Relaxed structures: In0.3125Ga0.6875As0.4375Sb0.5625/In0.5625Al0.0625Ga0.375As on InP(001)

Each layer is strained to the substrate's lattice, and an alloy is one quasirandom cell.

Bulk In0.3125Ga0.6875As0.4375Sb0.5625, strained in its (001) plane (7 As, 11 Ga, 5 In and 9 Sb atoms), relaxed in r2SCAN+rVV10:
32
Lattice="8.3226 0 0 0 8.3226 0 0 0 12.3679" pbc="T T T"
Ga 4.209 4.042 0.597
Ga 4.281 0.129 0.712
Ga 8.289 4.148 0.697
In 8.198 0.017 0.841
Sb 2.103 4.112 2.152
Sb 6.229 4.058 2.25
Sb 2.207 0.029 2.303
As 6.105 0.155 2.384
In 6.155 6.311 3.826
Ga 6.227 2.063 3.951
In 2.183 6.178 3.975
In 2.047 2.123 4.083
As 4.286 2.176 5.449
As 8.159 2.071 5.535
As 4.23 6.126 5.548
Sb 8.272 6.255 5.608
In 4.252 0.013 6.929
Ga 4.286 4.125 6.941
Ga 8.191 4.041 7.043
Ga 8.198 0.126 7.061
Sb 2.023 0.047 8.549
Sb 2.124 4.103 8.464
As 6.194 4.12 8.485
As 6.276 0.03 8.569
Ga 6.234 6.215 9.841
Ga 6.162 2.096 9.946
Ga 2.088 6.223 10.018
Ga 2.216 2.087 10.133
As 4.241 2.059 11.518
Sb 8.299 2.139 11.464
Sb 8.261 6.185 11.479
Sb 4.227 6.268 11.537

A superlattice of the two layers (2 Al, 35 As, 22 Ga, 24 In and 13 Sb atoms), relaxed in r2SCAN:
96
Lattice="8.3226 0 0 0 8.3226 0 0 0 36.2732" pbc="T T T"
Ga 4.203 4.111 0.741
Ga 8.289 4.13 0.675
In 8.219 0.041 0.809
Ga 4.28 0.084 0.845
Sb 2.058 4.094 2.206
Sb 6.272 4.069 2.302
Sb 2.174 0.032 2.362
As 6.159 0.144 2.423
In 6.196 6.316 3.872
Ga 6.239 2.06 3.974
In 2.155 6.168 4.005
In 2.04 2.119 4.134
As 4.293 2.173 5.466
As 4.23 6.123 5.546
As 8.154 2.069 5.567
Sb 8.281 6.255 5.666
In 4.249 0.006 6.936
Ga 4.285 4.127 6.948
Ga 8.198 0.13 7.086
Ga 8.189 4.034 7.065
Sb 2.12 4.104 8.467
As 6.193 4.117 8.487
As 6.275 0.028 8.572
Sb 2.021 0.051 8.559
Ga 6.239 6.212 9.829
Ga 6.17 2.095 9.938
Ga 2.076 6.223 10.013
Ga 2.204 2.093 10.132
As 4.242 2.061 11.479
Sb 8.292 2.141 11.479
Sb 8.252 6.182 11.479
Sb 4.228 6.265 11.497
Ga 4.212 4.042 12.906
Ga 4.279 0.128 13.009
Ga 8.276 4.156 13.079
In 8.185 0.008 13.214
Sb 2.133 4.12 14.473
Sb 2.235 0.01 14.603
Sb 6.183 4.06 14.602
As 6.059 0.151 14.709
In 6.071 6.322 16.166
Ga 6.167 2.047 16.279
In 2.281 6.18 16.293
In 2.099 2.106 16.361
As 8.179 2.045 17.696
As 4.261 2.166 17.845
Sb 8.296 6.283 17.766
As 4.233 6.148 18.003
In 8.25 4.055 19.349
In 4.195 0.044 19.4
Al 4.22 4.107 19.35
In 8.274 0.116 19.452
As 2.172 4.11 20.706
As 2.086 0.027 20.93
As 6.136 4.053 20.884
As 6.221 0.11 21.057
In 2.087 6.156 22.348
In 2.106 2.149 22.425
Ga 6.208 2.144 22.419
In 6.229 6.185 22.413
As 8.213 2.191 23.84
As 4.266 2.184 23.896
As 0.014 6.132 23.943
As 4.141 6.135 23.963
In 8.286 0.032 25.349
Ga 8.287 4.126 25.344
In 4.19 0.021 25.36
Ga 4.192 4.134 25.368
As 2.075 4.059 26.666
As 6.245 4.163 26.769
As 2.082 0.102 26.862
As 6.233 8.316 26.964
Ga 2.092 2.14 28.196
Ga 6.235 2.134 28.209
In 2.098 6.185 28.217
Ga 6.236 6.186 28.222
As 0.007 2.123 29.524
As 4.16 2.203 29.579
As 8.22 6.218 29.63
As 4.276 6.131 29.694
In 4.201 0.043 31.078
In 8.283 0.042 31.101
Al 4.19 4.13 31.11
In 8.301 4.135 31.177
As 6.116 4.05 32.626
As 2.212 4.182 32.55
As 2.09 8.302 32.591
As 6.234 0.114 32.709
In 2.119 2.085 34.104
Ga 6.208 2.11 34.12
In 6.192 6.218 34.103
In 2.15 6.238 34.179
As 8.225 2.158 35.507
As 4.266 2.066 35.625
As 8.297 6.173 35.625
As 4.214 6.281 35.801
